Relaxed surfaces of Ag2SnTe2S (Cmc21)

Miller indices refer to the conventional cell with roughly a = 13.5 Å, b = 7.6 Å, c = 7.2 Å. A slab's termination, or an adsorbate's site, needn't be the most stable one. Unless it was free, the lattice is the bulk crystal's, which may come from another functional.

A (100) slab (8 Ag, 4 S, 4 Sn and 8 Te atoms), relaxed in r2SCAN+rVV10:
24
Lattice="7.0885 0 0 0 7.524 0 0 0 25.5975" pbc="T T F"
Te 6.27 1.42 7.167
Te 2.725 6.104 7.167
Ag 3.794 0.886 8.209
Ag 0.25 6.638 8.209
S 2.506 2.647 9.491
Sn 7.04 2.576 9.474
Sn 3.496 4.948 9.474
S 6.05 4.877 9.491
Ag 3.509 1.302 11.388
Ag 7.053 6.222 11.388
Te 6.236 1.322 11.746
Te 2.692 6.202 11.746
Te 2.692 2.44 13.851
Te 6.236 5.084 13.851
Ag 7.053 2.46 14.21
Ag 3.509 5.064 14.21
S 6.05 1.115 16.107
Sn 3.496 1.186 16.124
Sn 7.04 6.338 16.124
S 2.506 6.409 16.107
Ag 0.25 2.876 17.389
Ag 3.794 4.648 17.389
Te 2.725 2.342 18.43
Te 6.27 5.182 18.43

A (111) slab (12 Ag, 6 S, 6 Sn and 12 Te atoms), relaxed in r2SCAN+rVV10 with the first 14 atoms held:
36
Lattice="7.6571 0 0 3.6966 9.6536 0 0 0 28.4805" pbc="T T F"
Ag 4.731 5.646 11.657
Te 8.731 9.036 12.012
Ag 2.317 0.138 12.393
Te 6.336 3.552 12.724
Sn 8.924 4.14 13.296
Te 5.018 7.526 13.646
Sn 10.087 8.143 14.187
Te 2.623 2.041 14.357
S 8.954 6.054 14.992
Ag 5.341 2.481 15.081
Ag 6.623 6.626 15.817
S 6.36 0.33 15.963
Ag 1.034 1.197 16.469
Te 5.034 4.588 16.824
Te 7.649 4.983 7.92
Te 10.226 8.119 8.055
Sn 5.359 9.089 8.158
Ag 6.213 2.858 8.341
Te 4.87 0.639 8.585
Sn 2.236 3.167 9.154
Te 6.426 6.726 9.735
S 1.279 1.024 10.21
Ag 9.575 6.964 10.436
Ag 6.507 1.508 10.864
S 2.468 4.693 11.23
Ag 2.455 5.656 17.258
Te 6.411 8.82 17.552
Sn 9.039 9.327 18.121
Te 8.801 3.326 18.21
Sn 6.222 3.648 19.09
Ag 5.691 7.018 19.382
Te 10.483 7.402 19.408
Ag 3.066 2.096 19.468
S 5.347 1.459 19.903
Ag 8.291 6.079 20.095
S 6.173 5.179 20.953

A (110) slab (8 Ag, 4 S, 4 Sn and 8 Te atoms), relaxed in r2SCAN+rVV10 with the first 12 atoms held:
24
Lattice="7.0885 0 0 0 7.6571 0 0 0 27.424" pbc="T T F"
Te 2.742 1.321 11.446
S 6.119 6.36 11.413
Sn 3.562 6.391 11.467
Ag 0.011 1.034 11.63
Ag 0.011 5.341 13.52
Te 2.742 5.034 13.671
Te 6.286 2.623 13.753
Ag 3.555 2.317 13.904
Ag 3.555 6.623 15.794
Sn 0.018 1.266 15.957
S 2.575 1.297 16.011
Te 6.286 6.336 15.978
Te 6.595 7.12 7.458
Ag 4.221 6.301 8.191
Te 6.624 2.438 8.996
Sn 7.024 5.163 9.345
S 2.638 5.104 9.547
Ag 4.1 2.998 9.743
Ag 0.555 4.659 17.681
S 6.182 2.553 17.877
Sn 3.48 2.494 18.079
Te 3.079 5.219 18.428
Ag 0.677 1.356 19.233
Te 3.051 0.537 19.966

A (201) slab (12 Ag, 6 S, 6 Sn and 12 Te atoms), relaxed in r2SCAN+rVV10 with the first 14 atoms held:
36
Lattice="7.524 0 0 3.762 9.7327 0 0 0 28.7546" pbc="T T F"
Sn 8.708 7.138 11.84
Te 5.087 3.603 12.057
Ag 2.457 3.244 12.863
Te 9.961 9.287 12.927
Ag 5.067 8.461 13.236
S 8.646 5.276 13.592
Sn 6.34 4.557 14.269
Te 2.437 1.022 14.486
Ag 5.067 0.662 15.292
Te 5.087 6.706 15.355
Ag 2.457 5.88 15.665
S 6.402 2.695 16.021
Sn 1.184 1.975 16.697
Te 8.849 8.173 16.915
Te 5.206 8.343 7.385
Te 5.644 5.594 7.596
S 4.932 0.689 8.732
Ag 10.294 8.572 8.741
Ag 7.813 4.681 9.013
Sn 2.763 0.008 9.463
Te 2.558 6.042 9.788
Te 1.335 2.233 10.32
Ag 5.411 5.665 10.339
Ag 6.294 1.282 10.752
S 6.41 7.876 11.229
Te 2.627 4.023 17.75
Ag 6.319 7.363 17.819
Ag 5.12 2.913 18.204
S 4.79 9.64 18.151
Sn 10.084 9.059 19.16
Ag 2.996 0.124 19.561
Te 6.312 5.234 19.621
Ag 8.981 5.708 19.574
Te 5.158 1.379 20.493
S 3.056 7.277 20.728
Sn 5.615 7.54 20.91

A (201) slab (20 Ag, 10 S, 10 Sn and 20 Te atoms), relaxed in r2SCAN+rVV10 with the first 14 atoms held:
60
Lattice="7.524 0 0 3.762 9.7327 0 0 0 38.4691" pbc="T T F"
Sn 1.184 1.975 16.697
Te 8.849 8.173 16.915
Ag 6.219 7.814 17.72
Te 2.437 4.125 17.784
Ag 5.067 3.299 18.093
S 1.122 0.113 18.449
Sn 10.102 9.127 19.126
Te 6.199 5.592 19.343
Ag 8.829 5.232 20.149
Te 5.087 1.543 20.213
Ag 2.457 0.717 20.522
S 10.164 7.265 20.878
Sn 4.946 6.545 21.555
Te 1.325 3.01 21.772
Te 5.045 8.451 7.446
Te 5.73 5.774 7.486
Ag 8.113 5.994 8.574
S 4.905 0.504 8.761
Ag 10.147 8.309 8.871
Sn 6.511 9.613 9.561
Te 2.739 5.881 10.1
Te 1.292 2.089 10.163
Ag 5.713 5.523 10.245
Ag 6.338 0.999 10.752
S 6.476 7.776 11.341
Te 5.273 3.445 11.977
Sn 8.791 7.141 12.026
Ag 2.499 3.217 12.386
Te 10.072 9.281 13.088
Ag 5.207 8.551 13.395
S 8.715 5.155 13.649
Sn 6.385 4.501 14.229
Te 2.454 1.217 14.414
Ag 5.003 0.683 15.302
Te 5.133 6.634 15.374
Ag 2.481 5.896 15.676
S 6.4 2.69 16.048
Ag 6.18 2.816 22.477
Te 6.328 8.635 22.622
Ag 8.957 7.781 23.069
S 4.833 4.733 23.387
Te 6.216 0.494 23.988
Sn 2.522 3.957 23.998
Ag 1.298 0.12 24.78
Te 8.882 6.073 25.259
Ag 6.166 5.39 25.475
S 2.637 2.078 25.759
Sn 4.971 1.366 26.211
Te 4.872 7.672 26.564
Te 6.426 3.352 27.366
Ag 2.917 6.059 27.63
S 8.528 8.997 27.554
Ag 1.42 2.348 27.984
Sn 6.388 8.473 28.694
Ag 10.623 8.934 28.843
Ag 5.201 4.959 29.195
Te 2.633 4.321 29.762
Te 1.287 0.598 30.124
S 6.93 6.567 30.092
Sn 9.432 6.903 30.433

A (021) slab (16 Ag, 8 S, 8 Sn and 16 Te atoms), relaxed in r2SCAN+rVV10 with the first 18 atoms held:
48
Lattice="10.4344 0 0 -1.9092 10.2583 0 0 0 27.4352" pbc="T T F"
Ag 0.751 1.877 11.905
Ag 6.818 9.176 11.905
Sn 3.823 5.494 12.015
Sn 7.085 2.784 12.445
Ag -0.268 6.393 12.549
Ag 2.191 9.352 12.549
Te 6.647 0.204 13.167
Te 9.541 3.686 13.167
S 2.109 6.919 13.268
S 5.326 4.246 13.589
Te 2.47 0.891 13.846
Te 8.101 7.667 13.846
Ag 3.911 2.92 15.228
Ag 6.37 5.879 15.228
Sn -0.992 9.496 15.338
Sn 2.27 6.786 15.768
Ag 7.26 0.137 15.872
Ag 9.719 3.096 15.872
Te 0.114 2.725 7.216
Te 5.867 9.648 7.216
Sn -0.924 9.439 8.352
Sn 8.708 1.435 8.698
Ag 0.351 4.683 9.008
Ag 3.985 9.057 9.008
Ag 4.645 1.918 9.846
Ag 7.49 5.341 9.846
S 6.935 2.908 9.909
Te -0.774 6.911 9.886
Te 1.589 9.755 9.886
S 10.106 0.273 10.363
Te 2.526 3.626 10.442
Te 5.423 7.111 10.442
Te 1.801 4.207 16.52
Te 4.719 7.718 16.52
S 9.64 0.66 16.575
S 0.493 8.262 16.95
Te 5.274 1.459 17.122
Te 8.056 4.807 17.122
Ag 3.114 0.113 18.134
Ag 8.984 7.176 18.134
Sn 6.592 3.193 18.801
Ag 3.088 3.76 18.864
Ag 5.394 6.534 18.864
Sn 9.744 0.574 19.107
Te 1.748 1.493 19.973
Te 7.377 8.266 19.973
S 8.083 1.954 20.246
S 5.059 4.467 20.165

A (113) slab (20 Ag, 10 S, 10 Sn and 20 Te atoms), relaxed in r2SCAN+rVV10 with the first 24 atoms held:
60
Lattice="7.6571 0 0 3.4329 20.8988 0 0 0 25.313" pbc="T T F"
Ag 6.013 6.349 10.612
Te 5.018 3.761 10.68
Te 2.359 13.299 11.009
Sn 8.66 15.65 11.033
S 1.297 1.834 11.197
Sn 2.43 4.059 11.445
S 6.096 11.04 11.646
Ag 5.077 13.355 11.853
Te 8.467 20.588 12.148
Ag 6.623 1.962 12.193
Te 2.375 9.227 12.477
Ag 8.427 11.577 12.494
Ag 2.317 0.184 12.834
Te 4.754 18.495 12.903
Te 6.319 7.134 13.231
Sn 4.963 9.485 13.256
S 8.69 16.568 13.42
Sn 9.823 18.793 13.667
S 2.4 4.875 13.868
Ag 1.38 7.19 14.076
Te 4.77 14.423 14.371
Ag 6.359 16.696 14.416
Te 6.336 3.062 14.7
Ag 4.731 5.412 14.717
S 2.408 2.254 7.142
Te 4.658 11.671 7.513
Te 6.37 0.42 7.87
Te 8.383 9.575 8.022
Ag 1.75 4.226 8.258
Ag 4.506 2.31 8.458
Sn 1.265 0.853 8.745
Te 6.033 19.375 8.723
Ag 2.261 11.582 8.901
Ag 5.587 13.622 8.978
S 4.815 7.897 9.141
Sn 5.963 9.972 9.233
S 9.671 17.162 9.496
Ag 8.712 19.475 9.606
Ag 2.499 8.508 9.798
Te 1.09 6.021 10.031
Ag 4.206 17.983 10.147
Te 5.969 15.667 10.566
Te 8.539 12.83 14.998
Ag 9.927 15.294 15.305
Ag 5.268 0.718 15.516
Sn 1.273 3.262 15.456
S 5.105 10.395 15.54
Te 2.533 0.837 15.628
Ag 2.627 10.887 15.587
Ag 4.901 19.11 15.819
S 9.887 19.446 16.049
Ag 6.155 8.146 16.282
Sn 6.01 12.773 16.313
Te 8.877 8.699 16.621
Sn 8.676 17.405 17.022
Sn 2.58 6.452 17.114
Te 5.847 17.067 17.353
S 1.137 4.577 17.523
Te 5.153 5.947 17.515
Te 3.142 15.887 17.852

A (112) slab (16 Ag, 8 S, 8 Sn and 16 Te atoms), relaxed in r2SCAN+rVV10 with the first 18 atoms held:
48
Lattice="7.6571 0 0 -0.2638 14.9007 0 0 0 26.8307" pbc="T T F"
S 2.4 4.967 11.245
Te 1.057 12.526 11.376
Ag 4.731 5.625 12.004
Sn 6.127 12.934 12.088
S 4.994 10.698 12.175
Te 6.336 3.298 12.337
Sn 1.266 3.67 13.069
Ag 2.663 10.973 13.141
Te 2.623 1.341 13.396
Te 1.074 8.718 13.435
Ag 6.013 9.31 14.04
Ag 5.341 1.523 14.222
S 6.096 14.103 14.362
Te 5.018 6.761 14.493
Ag 0.77 14.761 15.121
Sn 2.43 7.17 15.205
S 1.297 4.933 15.292
Te 2.375 12.434 15.455
Te 1.644 5.883 7.434
Te 5.172 3.273 8.012
S 6.027 10.492 8.04
Ag 6.839 5.353 8.319
S 1.434 1.726 8.913
Te 2.273 8.745 8.925
Ag 5.444 12.626 8.9
Sn 2.648 3.781 8.98
Ag 0.407 10.793 9.412
Sn 4.846 9.393 9.842
Ag 6.833 2.04 9.914
Te 6.259 7.113 10.364
Te 4.83 14.686 10.393
Ag 2.179 0.326 10.834
Ag 1.388 7.328 11.114
Sn 4.99 12.79 16.209
Ag 6.446 5.169 16.419
Te 4.906 2.779 16.642
Te 6.234 10.365 16.647
Ag 1.31 10.305 16.718
Te 0.679 1.739 17.153
Ag 3.032 0.449 17.368
Ag 2.458 3.925 17.412
Ag 5.059 7.976 17.474
S 2.436 8.175 17.471
S 4.752 14.098 18.247
Sn 1.176 6.314 18.711
Sn 6.082 1.479 18.926
Te 5.964 5.993 19.116
Te 3.298 4.938 19.822

A (112) slab (16 Ag, 8 S, 8 Sn and 16 Te atoms), relaxed in r2SCAN+rVV10 with the first 18 atoms held:
48
Lattice="7.6571 0 0 -0.2638 14.9007 0 0 0 26.8307" pbc="T T F"
S 2.4 4.967 11.245
Te 1.057 12.526 11.376
Ag 4.731 5.625 12.004
Sn 6.127 12.934 12.088
S 4.994 10.698 12.175
Te 6.336 3.298 12.337
Sn 1.266 3.67 13.069
Ag 2.663 10.973 13.141
Te 2.623 1.341 13.396
Te 1.074 8.718 13.435
Ag 6.013 9.31 14.04
Ag 5.341 1.523 14.222
S 6.096 14.103 14.362
Te 5.018 6.761 14.493
Ag 0.77 14.761 15.121
Sn 2.43 7.17 15.205
S 1.297 4.933 15.292
Te 2.375 12.434 15.455
Te 1.513 5.728 7.371
Te 5.066 3.229 8
S 6.089 10.501 8.072
Ag 6.729 5.303 8.359
Te 2.362 8.754 8.916
Ag 5.461 12.629 8.902
S 1.366 1.672 9.003
Sn 2.548 3.744 8.975
Ag 0.504 10.74 9.42
Ag 6.737 2.071 9.888
Sn 4.89 9.397 9.854
Te 6.313 7.11 10.395
Te 4.815 14.682 10.388
Ag 2.22 0.262 10.852
Ag 1.452 7.362 11.094
Sn 4.992 12.788 16.208
Ag 6.509 5.187 16.438
Te 4.935 2.876 16.545
Te 6.243 10.362 16.635
Ag 1.325 10.288 16.705
Te 0.879 1.572 17.322
Ag 2.48 3.921 17.376
Ag 5.044 8.011 17.503
S 2.426 8.153 17.474
Ag 3.045 0.165 17.803
S 4.932 14.044 18.299
Sn 1.157 6.257 18.68
Sn 6.087 1.543 18.802
Te 5.923 6.007 19.12
Te 3.291 4.914 19.812

A (010) slab (12 Ag, 6 S, 6 Sn and 12 Te atoms), relaxed in r2SCAN+rVV10 with the first 12 atoms held:
36
Lattice="7.0885 0 0 0 13.3384 0 0 0 23.4415" pbc="T T F"
Sn 3.562 6.669 11.024
S 6.119 6.669 10.962
Ag 3.555 1.924 11.145
Ag 3.555 11.415 11.145
Te 6.286 2.264 11.164
Te 6.286 11.074 11.164
Te 2.742 4.405 12.277
Ag 0.011 4.746 12.297
Ag 0.011 8.593 12.297
Te 2.742 8.933 12.277
Sn 0.018 0 12.417
S 2.575 0 12.479
S 6.129 0 7.031
Te 6.511 4.436 7.246
Te 6.511 8.902 7.246
Sn 4.04 0 8.087
Ag 3.967 4.511 8.144
Ag 3.967 8.828 8.144
Ag 6.842 1.919 8.489
Te 2.555 2.21 8.511
Te 2.555 11.129 8.511
Ag 6.842 11.42 8.489
Sn 0.063 6.669 8.636
S 2.692 6.669 8.693
S 6.236 0 14.749
Sn 3.608 0 14.805
Te 6.099 4.459 14.93
Te 6.099 8.879 14.93
Ag 3.298 4.75 14.952
Ag 3.298 8.588 14.952
Ag 0.422 2.158 15.298
Ag 0.422 11.18 15.298
Sn 0.496 6.669 15.355
Te 2.967 2.233 16.196
Te 2.967 11.106 16.196
S 2.585 6.669 16.41

A (112) slab (16 Ag, 8 S, 8 Sn and 16 Te atoms), relaxed in r2SCAN+rVV10 with the first 19 atoms held:
48
Lattice="7.6571 0 0 -0.2638 14.9007 0 0 0 26.7076" pbc="T T F"
Ag 6.623 1.836 11.121
Te 6.319 7.105 11.376
Te 4.77 14.483 11.415
Ag 2.317 0.174 12.02
Ag 1.38 7.287 12.202
S 2.4 4.967 12.343
Te 1.057 12.526 12.474
Ag 4.731 5.625 13.101
Sn 6.127 12.934 13.185
S 4.994 10.698 13.273
Te 6.336 3.298 13.435
Sn 1.266 3.67 14.167
Ag 2.663 10.973 14.238
Te 2.623 1.341 14.493
Te 1.074 8.718 14.533
Ag 6.013 9.31 15.137
Ag 5.341 1.523 15.32
S 6.096 14.103 15.46
Te 5.018 6.761 15.591
Te 6.433 0.256 7.229
Te 2.631 12.89 7.928
Te 1.012 4.957 8.168
Sn 0.774 14.676 8.557
Te 4.979 2.56 8.907
Ag 5.323 13.144 9.029
S 6.227 10.814 9.203
Ag 1.956 7.113 9.335
Ag 6.295 4.862 9.665
Ag 0.811 11.861 9.752
Sn 2.674 3.718 9.949
S 1.278 1.519 10.29
Te 2.398 9.422 10.503
Sn 5.112 9.551 10.892
Sn 2.379 7.08 16.299
S 1.48 4.707 16.435
Ag 0.923 0.042 16.466
Te 2.33 12.535 16.479
Ag 6.699 4.963 16.692
Ag 2.642 2.309 17.223
Sn 4.928 12.744 17.228
Ag 1.643 10.187 17.586
Te 6.423 10.527 17.712
Te 5.181 3.163 17.987
Ag 4.252 9.083 18.085
S 2.147 7.954 18.543
Sn 6.642 1.021 18.609
Te 1.549 0.684 19.17
S 4.868 14.172 19.222

A (001) slab (8 Ag, 4 S, 4 Sn and 8 Te atoms), relaxed in r2SCAN+rVV10 with the first 12 atoms held:
24
Lattice="7.524 0 0 3.762 6.6692 0 0 0 26.0201" pbc="T T F"
S 2.64 0 10.744
Te 6.199 2.264 10.911
Te 9.961 4.405 10.911
Sn 4.946 0 11.732
Ag 1.305 1.924 11.725
Ag 5.067 4.746 11.725
S 4.884 0 14.288
Te 1.325 2.264 14.455
Te 5.087 4.405 14.455
Sn 2.578 0 15.276
Ag 6.219 1.924 15.269
Ag 9.981 4.746 15.269
Te 1.431 2.245 7.274
Te 5.193 4.425 7.274
S 5.056 0 7.451
Sn 2.767 0 8.141
Ag 6.35 2.021 8.136
Ag 10.112 4.648 8.136
S 2.096 0 17.704
Ag 8.081 1.992 17.665
Ag 4.319 4.677 17.665
Te 5.395 2.142 17.942
Te 9.157 4.527 17.942
Sn 4.127 0 19.338

A (023) slab (48 Ag, 24 S, 24 Sn and 48 Te atoms), relaxed in r2SCAN+rVV10 with the first 54 atoms held:
144
Lattice="14.903 0 0 -2.965 23.8565 0 0 0 26.4054" pbc="T T F"
S 4.295 5.308 10.953
S 10.264 17.236 10.953
Te 2.398 1.332 11.202
Te 6.341 9.211 11.202
Te 8.367 13.26 11.202
Te -2.593 21.139 11.202
Ag 3.979 3.316 12.493
Ag 5.701 6.756 12.493
Ag 9.948 15.244 12.493
Ag 11.67 18.684 12.493
Sn 7.912 10.956 12.563
Sn -1.022 22.884 12.563
Sn 11.256 1.825 12.823
Te 13.609 3.179 12.794
S 0.91 7.002 12.76
Te 2.649 11.058 12.794
Sn 2.322 13.753 12.823
Te 4.675 15.108 12.794
S 6.879 18.931 12.76
Te 8.618 22.986 12.794
Ag 13.475 6.021 12.881
Ag 0.294 9.462 12.881
Ag 4.541 17.95 12.881
Ag 6.263 21.39 12.881
S 10.129 9.847 12.954
S 1.195 21.775 12.954
Te 6.205 1.821 13.203
Te 8.231 5.87 13.203
Te 12.174 13.749 13.203
Te -0.702 17.799 13.203
Ag 9.813 7.854 14.494
Ag 11.534 11.294 14.494
Ag 0.879 19.782 14.494
Ag 2.6 23.223 14.494
Sn 7.777 3.566 14.564
Sn -1.157 15.494 14.564
Te 2.513 3.668 14.795
Sn 2.187 6.363 14.823
Te 4.539 7.718 14.795
S 6.743 11.541 14.761
Te 8.482 15.597 14.795
Sn 8.156 18.291 14.823
Te 10.508 19.646 14.795
S -2.191 23.469 14.761
Ag 0.158 2.072 14.882
Ag 4.405 10.56 14.882
Ag 6.127 14 14.882
Ag 10.375 22.488 14.882
S 9.993 2.457 14.955
S 1.059 14.385 14.955
Te 12.039 6.359 15.204
Te -0.838 10.409 15.204
Te 3.105 18.287 15.204
Te 5.131 22.337 15.204
Te 9.175 0.473 7.313
Te 11.103 4.343 7.32
Te 6.752 1.522 8.206
Te 8.807 5.653 8.215
Te 11.887 13.967 8.185
Te -0.93 17.836 8.33
S 10.404 9.928 8.619
S 1.314 21.495 8.625
Sn 11.054 1.95 8.817
S 13.148 0.887 8.938
Te 0.818 4.529 8.922
Ag 13.177 5.299 8.851
Te 2.78 8.455 8.9
Te 6.872 16.482 8.944
Te 8.826 20.534 8.918
Ag 6.665 22.093 8.852
S 4.361 12.676 9.011
Sn 3.088 14.698 9.083
Ag 10.112 12.287 9.396
Ag -0.736 20.316 9.444
Sn 12.069 16.326 9.476
Ag 8.362 9.179 9.561
Ag 0.633 23.562 9.56
Sn 6.844 4.055 9.857
Ag 0.697 9.663 9.913
Ag 4.509 17.206 9.87
Ag 3.829 10.608 10.323
Ag -0.247 2.388 10.353
Ag 5.81 14.208 10.391
Ag 9.964 22.665 10.393
Sn 2.148 6.329 10.525
Sn 8.042 18.424 10.461
Ag -1.714 13.843 10.633
Sn 11.409 9.36 10.73
Ag -0.057 16.696 10.74
Sn 2.378 21.059 10.739
Te 11.867 6.672 10.831
S 1.048 14.336 10.807
Te 4.792 22.33 10.834
Ag 7.437 1.274 10.854
S 9.821 2.558 10.907
Ag 9.438 5.249 10.858
Te -1.288 10.958 11.033
Te 2.425 18.329 11.048
Ag 4.57 2.814 16.352
Ag 6.415 6.525 16.351
Ag 9.807 0.346 16.476
Ag 11.301 4.004 16.581
Sn 13.477 8.175 16.624
Ag 2.488 15.881 16.633
Sn 4.702 20.016 16.608
Te 10.274 12.445 16.714
Ag 0.372 12.586 16.734
S 12.653 15.99 16.731
Te -0.762 20.075 16.743
S 6.743 4.057 16.755
Te 4.459 0.157 16.929
S 0.9 7.025 16.912
Te 8.474 8.236 16.898
Sn 7.99 10.948 16.877
S 6.956 18.874 16.918
Sn -0.997 22.807 16.908
Te 2.982 11.532 17.029
Ag 9.905 15.265 17.142
Te 13.591 2.586 17.168
Te 5.091 15.024 17.224
Ag 11.614 18.851 17.192
Ag 2.191 9.059 17.282
Te 9.013 22.725 17.302
Ag 0.037 4.802 17.395
Ag 7.29 16.447 17.936
Ag 1.548 19.431 18.023
Ag 9.01 20.097 17.989
Ag 12.044 10.938 18.085
Sn -0.58 15.121 18.311
Ag 3.605 22.844 18.291
Ag 10.601 7.342 18.387
S 12.703 8.65 18.826
S 3.743 20.37 18.765
Te 8.61 0.709 18.92
Sn 8.018 3.383 18.935
S 6.745 11.384 18.867
Sn 4.704 12.789 18.912
S -2.124 23.441 18.905
Te 1.379 16.764 19.033
Te 10.408 4.708 19.07
Sn 13.428 0.51 19.195
Te -0.872 12.638 19.206
Te 9.364 16.153 19.642
Te 10.558 18.642 19.666

A (101) slab (16 Ag, 8 S, 8 Sn and 16 Te atoms), relaxed in r2SCAN+rVV10 with the first 18 atoms held:
48
Lattice="7.524 0 0 0 15.1049 0 0 0 26.9189" pbc="T T F"
S 2.64 2.118 11.691
Ag 2.457 7.512 11.654
S 1.122 9.671 11.691
Ag 1.305 15.064 11.654
Sn 4.946 1.655 12.563
Sn 6.34 9.207 12.563
Te 6.199 4.039 12.901
Te 5.087 11.592 12.901
Ag 1.305 3.357 13.459
Ag 2.457 10.909 13.459
Te 2.437 5.93 13.906
Te 1.325 13.482 13.906
S 4.884 0.455 14.821
Ag 5.067 5.849 14.784
S 6.402 8.007 14.821
Ag 6.219 13.401 14.784
Sn 1.184 7.544 15.693
Sn 2.578 15.096 15.693
Te 2.598 9.954 7.58
Te 1.622 0.951 7.955
S 5.017 3.54 8.379
S 6.376 11.424 8.507
Ag 2.611 7.607 8.827
Ag 6.712 1.825 8.921
Ag 4.847 9.573 9.17
Sn 2.881 3.098 9.364
Sn 1.013 11.156 9.467
Te 2.468 13.72 9.497
Te 1.339 5.366 9.563
Ag 6.179 4.669 10.247
Ag 5.08 12.48 10.326
Te 5.183 7.43 10.803
Te 6.159 15.054 10.844
Te 1.144 2.266 16.033
Te 2.677 9.808 16.006
Ag 5.947 1.507 16.904
Ag 5.11 8.763 16.917
Ag 2.759 4.266 17.02
Te 5.446 4.284 17.039
Te 6.265 11.645 17.076
Ag 1.441 11.961 17.145
S 1.226 6.192 17.743
S 2.83 13.942 17.85
Sn 5.311 13.954 18.059
Ag 3.461 6.838 18.436
Sn 6.785 5.432 19.321
Te 5.596 7.998 19.47
Te 6.206 0.796 19.55
